Relaxed structures from a DFT study of Si on Ti's site in a stack of monoclinic HfO2(010) between TiN(001) electrodes with 3.7 more O per nm²

They can include metastable forms and reference structures, such as a clean host or a free molecule. Learned potentials proposed many of the starting structures, and made any amorphous part.

A periodic cell (Hf56N60O120SiTi59), relaxed in r2SCAN:
296
Lattice="10.59 0 0 3.6134 10.0883 0 -0.6001 1.0899 30.2853" pbc="T T T"
N 8.738 0.355 0.039
N 2.928 3.748 0.048
N 4.66 1.209 0.1
N 11.125 2.052 0.084
N 7.009 2.888 0.105
N 9.362 4.545 0.104
N 11.78 6.224 0.069
N 7.644 7.089 0.093
N 3.509 7.968 0.064
N 10 8.751 0.14
N 5.903 9.658 0.086
N 5.292 5.438 0.162
N 6.707 0.789 2.127
N 2.593 1.638 2.107
Ti 11.125 2.049 2.142
N 9.07 2.464 2.112
N 4.962 3.309 2.129
N 11.445 4.148 2.078
N 3.227 5.845 2.115
N 9.697 6.653 2.117
N 5.588 7.537 2.107
N 12.056 8.346 2.108
N 7.956 9.196 2.145
N 3.833 10.044 2.098
Ti 8.754 0.364 2.161
Ti 4.659 1.197 2.185
Ti 7.013 2.903 2.188
Ti 2.906 3.742 2.155
Ti 9.382 4.553 2.168
N 7.327 4.989 2.156
Ti 5.289 5.425 2.196
Ti 11.75 6.242 2.171
Ti 7.644 7.09 2.198
Ti 3.527 7.958 2.171
Ti 9.999 8.764 2.191
Ti 5.9 9.633 2.172
Ti 11.446 4.151 4.206
Ti 5.581 7.527 4.242
Ti 12.058 8.361 4.241
N 8.761 0.367 4.268
Ti 6.714 0.793 4.287
N 4.647 1.213 4.274
Ti 2.585 1.646 4.268
N 11.127 2.048 4.255
Ti 9.079 2.467 4.262
N 7.017 2.888 4.29
Ti 4.948 3.313 4.261
N 2.901 3.739 4.263
N 9.387 4.563 4.281
Ti 7.334 4.969 4.323
N 5.276 5.416 4.271
Ti 3.224 5.84 4.267
N 11.754 6.254 4.26
Ti 9.695 6.651 4.269
N 7.639 7.091 4.267
N 3.526 7.944 4.258
N 10.006 8.772 4.276
Ti 7.955 9.205 4.301
N 5.895 9.622 4.253
Ti 3.831 10.039 4.257
N 11.446 4.157 6.27
Ti 5.267 5.402 6.343
Ti 11.75 6.261 6.33
Ti 7.631 7.078 6.335
Ti 3.52 7.947 6.337
Ti 5.894 9.614 6.334
Ti 8.768 0.352 6.366
N 6.706 0.791 6.436
Ti 4.635 1.234 6.362
N 2.584 1.637 6.416
Ti 0.539 2.055 6.361
N 9.085 2.463 6.442
Ti 7.032 2.886 6.396
N 4.931 3.32 6.419
Ti 2.838 3.775 6.378
Ti 9.458 4.536 6.407
N 3.215 5.855 6.404
N 9.694 6.659 6.421
N 5.588 7.514 6.388
N 12.056 8.353 6.415
Ti 10.013 8.759 6.365
N 7.955 9.203 6.423
N 3.835 10.028 6.39
N 7.345 4.967 6.46
N 4.625 1.226 8.447
N 0.549 1.9 8.433
N 2.611 3.896 8.436
N 7.631 7.065 8.388
N 3.527 7.955 8.398
N 5.898 9.628 8.444
N 8.771 0.343 8.452
Ti 2.503 1.554 8.536
N 6.981 2.877 8.471
N 9.816 4.453 8.498
N 5.265 5.417 8.471
Ti 3.325 5.953 8.546
N 11.748 6.283 8.481
N 9.997 8.743 8.485
Ti 7.976 9.255 8.535
Ti 6.733 0.847 8.563
Ti 9.276 2.424 8.643
Ti 4.891 3.272 8.628
Ti 7.173 4.946 8.581
Ti 9.594 6.682 8.551
Ti 5.695 7.536 8.618
Ti 3.806 9.942 8.59
Ti 11.975 8.38 8.719
Si 11.566 4.585 8.908
O 4.773 3.275 10.442
O 5.815 7.594 10.443
O 7.317 4.515 10.486
O 3.238 6.376 10.478
O 9.247 6.651 10.464
O 8.171 9.347 10.516
O 7.005 0.933 10.573
O 2.333 1.542 10.567
O 9.463 2.239 10.588
O 11.713 4.362 10.559
O 11.713 8.562 10.615
O 3.602 9.804 10.554
Hf 6.39 2.743 11.408
Hf 9.775 8.365 11.443
Hf 0.747 2.501 11.478
Hf 4.236 8.033 11.484
Hf 12.419 10.465 11.627
Hf 7.107 10.496 11.871
Hf 2.594 5.291 12.03
Hf 8.086 5.622 11.969
O 5.065 1.514 12.536
O 10.276 1.428 12.8
O 4.133 6.539 12.83
O 9.556 6.821 12.848
O 5.65 9.173 12.775
O 10.979 9.274 12.937
O 7.671 1.715 12.995
O 1.163 3.944 12.99
O 6.537 4.104 12.962
O 9.113 4.282 13.026
O 2.977 9.049 12.978
O 3.776 4.09 13.111
O 8.334 9.168 13.052
O 2.316 1.586 13.154
O 12.166 6.522 13.201
O 6.859 6.608 13.184
Hf 5.261 5.385 14.025
Hf 10.557 5.454 14.033
Hf 4.419 10.404 14.044
Hf 9.722 10.527 14.015
Hf 7.922 3.222 14.443
Hf 2.579 3.151 14.52
Hf 7.069 8.194 14.459
Hf 12.332 8.224 14.456
O 6.229 2.126 15.146
O 0.927 2.024 15.244
O 5.396 7.116 15.195
O 10.711 7.126 15.242
O 9.347 4.54 15.54
O 3.18 9.558 15.516
O 5.857 9.58 15.518
O 8.506 9.603 15.527
O 11.134 9.623 15.542
O 1.386 4.545 15.565
O 4.053 4.532 15.576
O 6.704 4.563 15.571
O 3.594 2.041 15.865
O 8.847 2.069 15.854
O 2.725 7.106 15.863
O 8.03 7.123 15.868
Hf 10.543 3.141 16.614
Hf 5.268 3.155 16.622
Hf 4.41 8.169 16.606
Hf 9.713 8.214 16.613
Hf 7.118 10.452 17.043
Hf 2.654 5.42 17.052
Hf 7.957 5.426 17.059
Hf 12.398 10.472 17.051
O 5.204 1.437 17.747
O 10.472 1.443 17.764
O 4.35 6.484 17.761
O 9.646 6.496 17.76
O 1.22 4.031 18.088
O 6.519 4.036 18.097
O 5.677 9.076 18.066
O 10.975 9.088 18.082
O 3.87 4.021 18.165
O 9.159 4.033 18.165
O 3.024 9.071 18.151
O 8.322 9.072 18.157
O 2.553 1.44 18.487
O 7.844 1.453 18.497
O 7.002 6.489 18.495
O 12.3 6.486 18.5
Hf 5.296 5.412 19.207
Hf 10.59 5.419 19.202
Hf 4.456 10.455 19.192
Hf 9.754 10.466 19.207
Hf 2.593 3.151 19.632
Hf 7.891 3.163 19.645
Hf 7.051 8.202 19.631
Hf 12.346 8.2 19.636
O 0.888 2.079 20.335
O 6.179 2.091 20.343
O 5.343 7.128 20.334
O 10.635 7.134 20.333
O 1.372 4.531 20.75
O 4.023 4.545 20.675
O 9.322 4.547 20.683
O 3.187 9.586 20.667
O 5.828 9.582 20.731
O 8.476 9.594 20.667
O 11.125 9.589 20.743
O 6.669 4.543 20.763
O 3.529 2.088 21.084
O 8.85 2.089 21.069
O 2.698 7.121 21.073
O 7.994 7.132 21.073
Hf 10.537 3.148 21.788
Hf 5.227 3.163 21.795
Hf 4.388 8.191 21.776
Hf 9.69 8.198 21.787
Hf 2.63 5.407 22.226
Hf 7.935 5.444 22.233
Hf 7.079 10.46 22.217
Hf 12.39 10.479 22.223
O -0.116 1.461 22.976
O 5.139 1.485 22.968
O 4.317 6.492 22.961
O 9.619 6.512 22.971
O 1.209 4.002 23.29
O 3.838 4.012 23.299
O 6.49 4.038 23.308
O 9.167 4.061 23.325
O 2.999 9.078 23.289
O 5.645 9.054 23.254
O 8.296 9.083 23.262
O 10.962 9.075 23.265
O 7.803 1.511 23.586
O 1.632 6.495 23.594
O 6.956 6.501 23.64
O 2.499 1.407 23.678
Hf 9.775 10.469 24.323
Hf 5.281 5.419 24.373
Hf 10.601 5.403 24.387
Hf 4.426 10.388 24.384
Hf 2.617 3.092 24.813
Hf 7.93 3.208 24.804
Hf 7.099 8.223 24.82
Hf 12.375 8.171 24.808
O 5.48 7.01 25.638
O 10.761 7.111 25.637
O 6.407 1.951 25.684
O 8.582 9.53 25.728
O 1.055 1.814 25.828
O 3.998 4.457 25.77
O 3.251 9.318 25.799
O 11.205 9.691 25.838
O 1.352 4.34 25.892
O 9.362 4.571 25.866
O 5.818 9.515 25.854
O 9.04 2.091 26.039
O 6.692 4.455 26.049
O 2.768 6.792 25.998
O 8.204 7.08 26.032
O 3.655 2.02 26.29
Hf 9.779 8.366 26.83
Hf 5.223 3.142 26.944
Hf 4.252 7.972 26.863
Hf 10.503 3.148 27.206
Hf 7.962 1.054 27.418
Hf 2.522 5.243 27.407
Hf 8.14 5.584 27.371
Hf 5.929 10.873 27.399
O 9.9 1.259 28.239
O 11.173 5.041 28.217
O 6.328 2.012 28.277
O 1.73 2.605 28.254
O 8.695 3.738 28.264
O 4.154 4.28 28.311
O 5.028 9.094 28.333
O 11.085 9.359 28.295
O 6.519 6.022 28.366
O 3.066 6.962 28.37
O 9.111 7.247 28.361
O 7.526 10.329 28.376
Ti 1.965 2.666 30.244
Ti 8.492 3.627 30.24
Ti 10.939 5.253 30.171
Ti 6.624 6.1 30.178
Ti 5.022 8.696 30.25
Ti 11.403 9.365 30.244
Ti 7.458 10.271 30.183
Ti 3.148 11.122 30.162
Ti 6.135 1.925 30.272
Ti 4.332 4.357 30.281
Ti 2.68 6.996 30.258
Ti 9.058 7.669 30.258

A periodic cell (Hf56N60O120SiTi59), relaxed in r2SCAN:
296
Lattice="10.59 0 0 3.6134 10.0883 0 -0.6001 1.0899 30.2853" pbc="T T T"
N 8.735 0.38 0.044
Ti 4.93 3.287 0.003
N 2.924 3.768 0.047
N 4.653 1.233 0.098
N 11.124 2.073 0.095
N 7.013 2.907 0.096
N 9.361 4.566 0.107
N 11.774 6.245 0.073
N 7.64 7.113 0.097
N 3.509 7.986 0.071
N 9.999 8.772 0.135
N 5.894 9.682 0.086
N 5.287 5.466 0.16
N 6.704 0.818 2.126
N 2.587 1.666 2.117
Ti 11.124 2.074 2.144
N 9.071 2.489 2.123
N 4.958 3.335 2.125
N 11.444 4.169 2.089
N 7.325 5.015 2.15
N 3.22 5.865 2.124
N 9.693 6.68 2.118
N 5.579 7.562 2.113
N 12.054 8.372 2.119
N 7.949 9.225 2.142
N 3.828 10.071 2.11
Ti 8.755 0.388 2.163
Ti 4.654 1.227 2.179
Ti 7.01 2.938 2.176
Ti 2.906 3.757 2.151
Ti 9.378 4.583 2.169
Ti 5.277 5.452 2.199
Ti 11.752 6.264 2.177
Ti 7.638 7.11 2.195
Ti 3.514 7.985 2.181
Ti 10.002 8.777 2.187
Ti 5.886 9.665 2.175
Ti 4.953 3.336 4.24
Ti 11.443 4.178 4.214
N 7.625 7.129 4.247
N 8.758 0.394 4.267
Ti 6.709 0.83 4.281
N 4.641 1.245 4.273
Ti 2.577 1.678 4.294
N 11.125 2.078 4.279
Ti 9.083 2.502 4.286
N 7.017 2.918 4.285
N 2.902 3.761 4.277
N 9.384 4.595 4.282
Ti 7.324 4.999 4.308
N 5.268 5.442 4.275
Ti 3.21 5.858 4.28
N 11.745 6.276 4.279
Ti 9.695 6.68 4.28
Ti 5.563 7.556 4.254
N 3.516 7.966 4.276
Ti 12.056 8.379 4.258
N 9.998 8.811 4.255
Ti 7.937 9.244 4.276
N 5.884 9.655 4.265
Ti 3.83 10.069 4.271
N 11.441 4.181 6.318
Ti 5.256 5.414 6.348
N 9.661 6.734 6.341
Ti 7.566 7.149 6.289
Ti 9.992 8.873 6.317
Ti 8.783 0.408 6.365
N 6.71 0.841 6.418
Ti 4.636 1.274 6.36
N 2.583 1.667 6.434
Ti 11.134 2.141 6.426
N 9.087 2.501 6.447
Ti 7.035 2.901 6.398
N 4.964 3.338 6.388
Ti 2.848 3.783 6.432
Ti 9.439 4.548 6.399
N 7.336 5.01 6.439
N 3.195 5.856 6.445
Ti 11.745 6.222 6.374
N 5.553 7.543 6.398
Ti 3.519 7.947 6.365
N 12.044 8.384 6.425
N 7.928 9.26 6.411
Ti 5.883 9.651 6.352
N 3.836 10.065 6.418
Ti 9.492 6.969 8.275
N 8.782 0.392 8.446
N 2.993 3.74 8.426
N 7.589 7.148 8.403
N 3.497 7.965 8.43
N 4.643 1.245 8.472
Ti 2.537 1.708 8.542
N 7.023 2.907 8.484
N 9.453 4.634 8.508
N 5.257 5.424 8.466
N 11.64 6.339 8.485
N 9.975 8.863 8.457
N 5.886 9.653 8.457
Ti 6.723 0.825 8.552
N 0.55 1.991 8.595
Ti 9.197 2.412 8.582
Ti 7.28 4.952 8.566
Ti 3.256 5.803 8.567
Ti 5.63 7.517 8.615
Ti 12.035 8.429 8.625
Ti 7.901 9.332 8.565
Ti 3.845 9.978 8.588
Ti 4.916 3.334 8.678
Si 10.714 5.297 9.499
O 9.734 6.449 10.323
O 5.763 7.576 10.435
O 4.883 3.288 10.494
O 7.34 4.599 10.485
O 3.203 6.29 10.464
O 8.195 9.208 10.533
O 6.991 0.835 10.562
O 2.391 1.584 10.643
O 9.243 2.272 10.585
O 11.563 4.446 10.567
O 11.787 8.55 10.581
O 3.632 9.87 10.551
Hf 0.623 2.463 11.174
Hf 6.518 2.696 11.355
Hf 9.876 8.318 11.406
Hf 4.185 8.012 11.457
Hf 12.426 10.423 11.614
Hf 7.144 10.464 11.885
Hf 2.653 5.199 12.043
Hf 8.067 5.54 12.052
O 5.171 1.457 12.461
O 10.441 1.407 12.662
O 9.573 6.756 12.732
O 5.628 9.111 12.742
O 4.158 6.494 12.799
O 1.256 3.813 12.909
O 6.614 4.08 12.943
O 10.976 9.22 12.899
O 7.751 1.65 13.019
O 9.167 4.215 13.036
O 2.958 9.041 12.961
O 3.855 4.032 13.138
O 8.348 9.127 13.072
O 12.201 6.451 13.184
O 6.875 6.577 13.223
O 2.598 1.363 13.413
Hf 5.284 5.356 14.037
Hf 10.619 5.375 14.014
Hf 4.459 10.393 14.02
Hf 9.724 10.494 13.996
Hf 12.347 8.184 14.446
Hf 2.619 3.085 14.508
Hf 7.939 3.175 14.46
Hf 7.061 8.197 14.465
O 6.209 2.108 15.116
O 0.898 2.022 15.193
O 5.38 7.093 15.187
O 10.685 7.095 15.165
O 1.394 4.524 15.532
O 9.36 4.511 15.529
O 3.195 9.531 15.492
O 8.511 9.596 15.533
O 11.15 9.582 15.519
O 4.07 4.516 15.585
O 6.721 4.533 15.568
O 5.852 9.546 15.55
O 8.84 2.041 15.875
O 2.711 7.086 15.869
O 8.023 7.113 15.871
O 3.567 2.058 15.968
Hf 5.279 3.128 16.636
Hf 10.558 3.116 16.608
Hf 4.418 8.155 16.607
Hf 9.724 8.186 16.59
Hf 2.672 5.386 17.044
Hf 12.415 10.434 17.046
Hf 7.972 5.407 17.053
Hf 7.133 10.424 17.059
O 5.242 1.402 17.742
O 10.506 1.405 17.739
O 9.677 6.465 17.728
O 4.364 6.458 17.753
O 1.241 4.004 18.07
O 6.537 4.016 18.096
O 3.038 9.043 18.148
O 5.689 9.048 18.078
O 10.991 9.059 18.063
O 3.891 4 18.177
O 9.177 4.009 18.16
O 8.346 9.037 18.158
O 2.584 1.402 18.524
O 7.879 1.418 18.507
O 1.732 6.455 18.503
O 7.026 6.465 18.5
Hf 5.31 5.396 19.208
Hf 10.606 5.397 19.194
Hf 4.471 10.436 19.197
Hf 9.777 10.438 19.207
Hf 2.609 3.131 19.635
Hf 7.905 3.141 19.642
Hf 7.064 8.184 19.632
Hf 12.36 8.173 19.632
O 0.89 2.068 20.327
O 6.189 2.072 20.335
O 5.353 7.112 20.333
O 10.637 7.117 20.318
O 1.383 4.516 20.745
O 4.036 4.531 20.677
O 9.333 4.532 20.677
O 3.198 9.568 20.665
O 5.839 9.563 20.739
O 8.488 9.579 20.667
O 11.141 9.565 20.74
O 6.682 4.523 20.763
O 3.536 2.078 21.095
O 8.857 2.075 21.075
O 2.707 7.106 21.075
O 8.004 7.117 21.077
Hf 5.241 3.148 21.793
Hf 10.546 3.136 21.787
Hf 4.401 8.177 21.778
Hf 9.702 8.182 21.785
Hf 2.642 5.391 22.226
Hf 7.946 5.43 22.233
Hf 7.092 10.446 22.22
Hf 12.402 10.464 22.224
O -0.101 1.446 22.971
O 5.155 1.47 22.964
O 4.328 6.479 22.96
O 9.634 6.497 22.966
O 1.219 3.99 23.289
O 3.85 3.998 23.298
O 6.499 4.026 23.309
O 9.178 4.048 23.325
O 5.656 9.042 23.259
O 3.012 9.066 23.29
O 8.31 9.069 23.263
O 10.974 9.064 23.264
O 7.82 1.499 23.591
O 1.646 6.482 23.596
O 6.97 6.488 23.642
O 2.515 1.394 23.686
Hf 9.788 10.461 24.324
Hf 5.291 5.409 24.374
Hf 10.612 5.394 24.388
Hf 4.438 10.38 24.385
Hf 2.624 3.087 24.814
Hf 7.936 3.202 24.805
Hf 7.108 8.217 24.819
Hf 12.387 8.161 24.807
O 5.49 7.004 25.635
O 10.773 7.104 25.636
O 6.409 1.949 25.681
O 8.592 9.526 25.73
O 1.058 1.812 25.828
O 4.004 4.451 25.765
O 3.262 9.311 25.8
O 11.217 9.685 25.838
O 1.357 4.338 25.894
O 9.365 4.57 25.865
O 5.828 9.508 25.862
O 9.044 2.091 26.044
O 2.782 6.785 25.999
O 8.219 7.075 26.026
O 6.698 4.452 26.053
O 3.656 2.018 26.295
Hf 9.791 8.363 26.827
Hf 5.222 3.141 26.947
Hf 4.263 7.965 26.863
Hf 10.502 3.156 27.207
Hf 7.965 1.053 27.42
Hf 2.52 5.245 27.415
Hf 8.13 5.587 27.367
Hf 5.925 10.878 27.4
O 9.9 1.274 28.247
O 11.171 5.053 28.219
O 6.333 2.017 28.276
O 1.731 2.622 28.253
O 8.698 3.755 28.268
O 4.158 4.293 28.308
O 5.022 9.103 28.336
O 11.089 9.363 28.297
O 6.516 6.05 28.364
O 3.057 6.973 28.371
O 9.105 7.26 28.361
O 7.519 10.346 28.384
Ti 1.965 2.684 30.236
Ti 8.482 3.652 30.238
Ti 10.938 5.273 30.178
Ti 6.619 6.131 30.18
Ti 9.059 7.69 30.246
Ti 5.009 8.721 30.244
Ti 7.452 10.293 30.193
Ti 3.145 11.145 30.175
Ti 6.138 1.943 30.274
Ti 2.68 7.02 30.258
Ti 11.399 9.383 30.253

A periodic cell (Hf56N60O120SiTi59), relaxed in r2SCAN:
296
Lattice="10.59 0 0 3.6134 10.0883 0 -0.6001 1.0899 30.2853" pbc="T T T"
N 8.745 0.366 0.054
N 4.665 1.217 0.106
N 11.129 2.053 0.092
N 7.014 2.897 0.102
N 2.929 3.76 0.053
N 9.375 4.551 0.108
N 11.785 6.234 0.069
N 7.648 7.104 0.095
N 3.513 7.982 0.076
N 10.006 8.76 0.142
N 5.901 9.67 0.091
N 5.293 5.446 0.155
N 6.715 0.798 2.13
N 2.597 1.649 2.114
N 9.076 2.474 2.117
N 4.964 3.318 2.118
N 11.451 4.159 2.085
N 7.331 5.003 2.144
N 3.228 5.862 2.116
N 9.702 6.665 2.116
N 5.59 7.551 2.111
N 12.063 8.359 2.123
N 7.96 9.208 2.148
N 3.838 10.056 2.12
Ti 8.77 0.366 2.17
Ti 4.659 1.199 2.185
Ti 11.13 2.064 2.151
Ti 7.019 2.902 2.189
Ti 2.911 3.747 2.16
Ti 9.384 4.567 2.17
Ti 5.29 5.447 2.192
Ti 11.759 6.251 2.173
Ti 7.647 7.114 2.194
Ti 3.527 7.975 2.179
Ti 10.011 8.777 2.199
Ti 5.894 9.649 2.181
Ti 4.965 3.327 4.242
N 2.912 3.751 4.25
Ti 11.453 4.163 4.216
Ti 5.587 7.537 4.242
N 8.768 0.382 4.285
Ti 6.722 0.801 4.291
N 4.656 1.222 4.27
Ti 2.589 1.656 4.271
N 11.133 2.068 4.281
Ti 9.088 2.478 4.263
N 7.023 2.901 4.279
N 9.387 4.577 4.267
Ti 7.326 4.99 4.285
N 5.279 5.429 4.27
Ti 3.225 5.86 4.27
N 11.758 6.261 4.272
Ti 9.704 6.666 4.265
N 7.646 7.104 4.264
N 3.532 7.961 4.264
Ti 12.061 8.362 4.266
N 10.014 8.78 4.287
Ti 7.965 9.209 4.308
N 5.901 9.635 4.268
Ti 3.837 10.069 4.315
Ti 2.907 3.77 6.321
N 11.45 4.171 6.297
Ti 5.27 5.43 6.335
Ti 7.641 7.084 6.333
Ti 5.907 9.621 6.349
Ti 8.782 0.391 6.398
N 6.717 0.797 6.44
Ti 4.646 1.24 6.356
N 2.596 1.65 6.427
Ti 0.555 2.132 6.412
Ti 7.015 2.902 6.359
N 4.959 3.33 6.394
Ti 9.399 4.561 6.36
N 7.319 4.987 6.409
N 3.224 5.869 6.4
Ti 11.755 6.215 6.381
N 9.7 6.664 6.423
N 5.591 7.536 6.393
Ti 3.521 7.973 6.351
N 12.063 8.356 6.449
Ti 10.026 8.766 6.378
N 7.967 9.208 6.429
N 3.85 10.076 6.447
N 9.085 2.484 6.455
N 2.917 3.813 8.405
N 9.28 4.587 8.431
N 5.257 5.441 8.44
N 11.735 5.958 8.447
N 7.646 7.066 8.389
N 3.54 7.989 8.45
N 5.911 9.64 8.449
N 8.788 0.362 8.476
N 4.634 1.234 8.452
Ti 2.62 1.553 8.547
N 0.627 2.514 8.543
N 6.997 2.882 8.462
Ti 3.31 6 8.546
N 10.017 8.757 8.484
Ti 7.998 9.239 8.539
Ti 6.733 0.859 8.568
Ti 4.891 3.332 8.644
Ti 7.252 4.923 8.601
Ti 9.596 6.534 8.562
Ti 5.714 7.537 8.633
Ti 3.833 9.9 8.578
Ti 9.132 2.593 8.658
Ti 11.967 8.478 8.693
Si 1.259 4.192 8.845
O 4.785 3.28 10.45
O 2.374 1.484 10.543
O 1.277 4.254 10.521
O 7.267 4.527 10.507
O 3.214 6.377 10.471
O 9.275 6.626 10.467
O 5.803 7.608 10.454
O 8.185 9.321 10.517
O 6.985 0.931 10.575
O 9.392 2.272 10.582
O 11.74 8.566 10.616
O 3.639 9.89 10.571
Hf 0.733 2.43 11.39
Hf 6.377 2.731 11.441
Hf 9.795 8.35 11.433
Hf 4.193 8.033 11.461
Hf 12.403 10.472 11.624
Hf 7.105 10.453 11.883
Hf 2.586 5.258 12.017
Hf 8.08 5.622 11.979
O 5.055 1.496 12.543
O 10.268 1.431 12.785
O 4.141 6.531 12.802
O 9.562 6.809 12.841
O 5.638 9.15 12.784
O 10.975 9.267 12.934
O 7.662 1.703 13.004
O 1.141 3.92 12.953
O 6.524 4.093 12.982
O 9.092 4.278 13.032
O 2.966 9.043 12.965
O 2.314 1.561 13.142
O 3.77 4.078 13.11
O 8.334 9.144 13.057
O 12.169 6.501 13.196
O 6.859 6.597 13.197
Hf 5.246 5.385 14.024
Hf 10.558 5.43 14.022
Hf 4.404 10.398 14.029
Hf 9.715 10.513 14.022
Hf 12.323 8.208 14.448
Hf 2.562 3.131 14.5
Hf 7.911 3.217 14.452
Hf 7.055 8.188 14.464
O 0.914 2.013 15.234
O 6.222 2.113 15.151
O 5.382 7.109 15.195
O 10.704 7.112 15.235
O 9.34 4.531 15.54
O 3.168 9.548 15.506
O 5.843 9.575 15.52
O 8.496 9.595 15.53
O 11.125 9.609 15.538
O 1.378 4.531 15.552
O 4.042 4.526 15.572
O 6.694 4.554 15.578
O 3.582 2.036 15.859
O 8.839 2.059 15.856
O 2.717 7.098 15.859
O 8.019 7.116 15.872
Hf 5.257 3.15 16.619
Hf 10.537 3.131 16.609
Hf 4.4 8.166 16.604
Hf 9.707 8.2 16.608
Hf 2.648 5.41 17.044
Hf 7.109 10.447 17.04
Hf 12.389 10.462 17.047
Hf 7.95 5.418 17.06
O 5.194 1.432 17.746
O 10.466 1.432 17.759
O 4.343 6.478 17.758
O 9.641 6.488 17.759
O 1.214 4.024 18.081
O 6.511 4.029 18.099
O 3.016 9.063 18.147
O 5.669 9.069 18.067
O 10.967 9.08 18.079
O 3.863 4.016 18.163
O 9.154 4.024 18.164
O 8.316 9.066 18.156
O 2.546 1.434 18.487
O 7.837 1.445 18.496
O 6.996 6.482 18.497
O 12.295 6.478 18.497
Hf 5.288 5.409 19.203
Hf 10.585 5.412 19.198
Hf 4.45 10.45 19.189
Hf 9.746 10.461 19.202
Hf 2.588 3.145 19.629
Hf 7.884 3.157 19.643
Hf 7.045 8.198 19.628
Hf 12.34 8.193 19.632
O 0.882 2.074 20.333
O 6.173 2.084 20.343
O 5.337 7.124 20.333
O 10.629 7.127 20.331
O 1.367 4.526 20.748
O 4.018 4.54 20.673
O 9.317 4.543 20.682
O 3.181 9.581 20.665
O 5.823 9.578 20.731
O 8.471 9.59 20.667
O 11.121 9.583 20.741
O 6.664 4.537 20.764
O 3.525 2.085 21.083
O 8.845 2.085 21.068
O 2.694 7.118 21.071
O 7.989 7.129 21.073
Hf 10.533 3.144 21.785
Hf 5.223 3.16 21.793
Hf 4.385 8.189 21.773
Hf 9.687 8.195 21.783
Hf 2.627 5.403 22.222
Hf 7.932 5.441 22.23
Hf 7.076 10.456 22.215
Hf 12.386 10.475 22.22
O -0.12 1.458 22.974
O 5.135 1.484 22.97
O 4.314 6.49 22.96
O 9.617 6.51 22.97
O 1.205 3.999 23.289
O 3.835 4.011 23.298
O 6.486 4.035 23.311
O 9.164 4.059 23.324
O 2.997 9.076 23.287
O 5.642 9.052 23.254
O 8.294 9.081 23.262
O 10.959 9.072 23.264
O 7.801 1.509 23.587
O 1.631 6.492 23.593
O 6.954 6.498 23.64
O 2.497 1.406 23.677
Hf 9.773 10.466 24.321
Hf 5.278 5.42 24.371
Hf 10.599 5.403 24.383
Hf 4.424 10.388 24.381
Hf 2.615 3.093 24.81
Hf 7.929 3.208 24.802
Hf 7.098 8.222 24.818
Hf 12.376 8.168 24.805
O 5.482 7.009 25.64
O 10.764 7.107 25.638
O 6.414 1.944 25.694
O 8.582 9.528 25.729
O 1.055 1.815 25.828
O 3.998 4.457 25.77
O 3.25 9.32 25.797
O 11.205 9.687 25.835
O 1.352 4.342 25.893
O 9.362 4.572 25.864
O 5.817 9.514 25.855
O 9.043 2.093 26.037
O 2.774 6.792 25.995
O 8.206 7.079 26.031
O 6.693 4.451 26.052
O 3.657 2.02 26.286
Hf 9.78 8.364 26.829
Hf 5.222 3.142 26.944
Hf 4.256 7.978 26.861
Hf 10.504 3.153 27.201
Hf 7.953 1.053 27.404
Hf 2.525 5.249 27.403
Hf 8.135 5.585 27.369
Hf 5.931 10.878 27.396
O 9.892 1.263 28.239
O 11.179 5.048 28.219
O 6.333 2.018 28.281
O 1.727 2.607 28.254
O 8.703 3.748 28.268
O 4.154 4.283 28.311
O 5.027 9.104 28.334
O 11.084 9.365 28.296
O 6.522 6.03 28.37
O 3.064 6.97 28.368
O 9.11 7.251 28.364
O 7.529 10.342 28.378
Ti 3.15 11.134 30.147
Ti 8.497 3.635 30.245
Ti 10.939 5.269 30.165
Ti 6.626 6.109 30.185
Ti 11.407 9.373 30.247
Ti 7.464 10.28 30.184
Ti 6.141 1.931 30.275
Ti 1.964 2.676 30.251
Ti 4.342 4.367 30.278
Ti 2.687 6.999 30.257
Ti 9.061 7.683 30.257
Ti 5.023 8.714 30.255
